Relaxed point defects in Sc2GaAlTe6 (Pmn21)

Each is one defect in a periodic cell, named by the atoms that it adds and removes. Nearby atoms may have rearranged, and its site needn't be the most stable one. Unless it was free, the lattice is the bulk crystal's, which may come from another functional.

Zn in place of one Ga atom (Al6Ga5Sc12Te36Zn, charge -1), relaxed in r2SCAN:
60
Lattice="0 -11.3659 0 -12.4646 0 0 0 0 -13.8697" pbc="T T T"
Te -10.375 -3.778 -12.504
Te -6.23 -3.764 -12.514
Te -2.086 -3.778 -12.503
Te -10.385 -11.008 -12.372
Te -6.23 -11.006 -12.353
Te -2.073 -11.008 -12.374
Sc -8.313 -1.656 -12.254
Sc -4.149 -1.656 -12.253
Sc 0.001 -1.68 -12.321
Te -12.461 -7.484 -11.502
Te -8.304 -7.482 -11.506
Te -4.157 -7.481 -11.505
Al -10.384 -5.919 -10.994
Al -6.232 -5.908 -11.003
Al -2.078 -5.92 -10.994
Ga -10.396 -0.212 -9.825
Ga -6.23 -0.219 -9.81
Ga -2.068 -0.212 -9.827
Te -12.461 -1.801 -9.34
Te -8.309 -1.791 -9.299
Te -4.146 -1.793 -9.299
Sc -8.313 -7.364 -8.542
Sc -4.15 -7.364 -8.541
Sc -0.001 -7.379 -8.54
Te -10.393 -5.337 -8.464
Te -6.229 -5.335 -8.47
Te -2.07 -5.336 -8.464
Te -10.382 -9.457 -8.276
Te -6.232 -9.455 -8.276
Te -2.084 -9.459 -8.276
Te -8.317 -7.624 -5.578
Te -4.147 -7.623 -5.576
Te -0.002 -7.621 -5.57
Te -0.001 -0.366 -5.471
Te -8.301 -0.369 -5.39
Te -4.166 -0.374 -5.391
Sc -6.23 -9.723 -5.274
Sc -10.423 -9.766 -5.235
Sc -2.042 -9.768 -5.236
Te -10.388 -3.903 -4.587
Te -6.234 -3.92 -4.591
Te -2.074 -3.902 -4.584
Al -12.463 -5.471 -4.071
Al -8.317 -5.48 -4.07
Al -4.145 -5.477 -4.071
Ga -8.329 -11.094 -2.854
Ga -4.136 -11.098 -2.855
Zn 0.001 -11.103 -2.917
Te -10.377 -9.539 -2.349
Te -6.233 -9.549 -2.337
Te -2.095 -9.543 -2.349
Sc -10.416 -3.987 -1.624
Sc -6.232 -4.008 -1.639
Sc -2.047 -3.986 -1.621
Te -8.312 -6.021 -1.531
Te -4.152 -6.019 -1.532
Te -0.003 -6.044 -1.536
Te -8.307 -1.909 -1.365
Te -4.154 -1.911 -1.362
Te -0.001 -1.912 -1.398

Zn in place of one Ga atom (Al6Ga5Sc12Te36Zn, charge +1), loosely relaxed in r2SCAN:
60
Lattice="0 -11.3659 0 -12.4646 0 0 0 0 -13.8697" pbc="T T T"
Te -10.381 -3.796 -12.486
Te -6.235 -3.782 -12.507
Te -2.114 -3.803 -12.466
Te -10.409 -11.073 -12.399
Te -6.235 -11.022 -12.36
Te -2.066 -11.036 -12.298
Sc -8.302 -1.687 -12.246
Sc -4.162 -1.672 -12.2
Sc -0.032 -1.732 -12.172
Te -8.287 -7.5 -11.543
Te -4.145 -7.534 -11.5
Te -0.004 -7.495 -11.519
Al -2.089 -5.951 -10.99
Al -10.376 -5.947 -11.005
Al -6.208 -5.941 -11.018
Ga -10.383 -0.304 -9.862
Ga -6.223 -0.222 -9.816
Ga -2.082 -0.222 -9.752
Te -8.289 -1.817 -9.294
Te -12.461 -1.795 -9.19
Te -4.16 -1.8 -9.247
Sc -4.118 -7.356 -8.557
Sc -8.262 -7.317 -8.62
Sc -0.011 -7.321 -8.584
Te -10.374 -9.419 -8.49
Te -10.368 -5.333 -8.476
Te -6.193 -5.32 -8.491
Te -2.068 -5.316 -8.466
Te -6.198 -9.437 -8.301
Te -2.032 -9.463 -8.193
Sc -10.191 -9.501 -5.667
Te -12.414 -7.551 -5.611
Te -4.126 -7.557 -5.562
Te -8.175 -7.511 -5.621
Te -8.238 -0.341 -5.588
Te -4.035 -0.333 -5.357
Sc -6.165 -9.71 -5.34
Sc -2.057 -9.595 -5.163
Te -12.22 -0.13 -5.026
Te -10.396 -3.855 -4.558
Te -6.228 -3.846 -4.562
Te -2.063 -3.866 -4.537
Al -12.457 -5.436 -4.051
Al -8.312 -5.395 -4.05
Al -4.161 -5.416 -4.038
Ga -8.345 -11.281 -3.024
Ga -4.263 -11.117 -2.814
Te -10.598 -9.857 -2.815
Zn -0.498 -11.203 -2.489
Te -6.401 -9.595 -2.388
Te -2.315 -9.43 -2.233
Te -8.332 -6.09 -1.552
Sc -10.417 -4.05 -1.593
Sc -6.247 -4.016 -1.607
Sc -2.094 -4.047 -1.567
Te -0.01 -6.103 -1.537
Te -4.199 -6.049 -1.517
Te -8.342 -1.959 -1.38
Te -4.169 -1.925 -1.331
Te -0.034 -1.998 -1.241
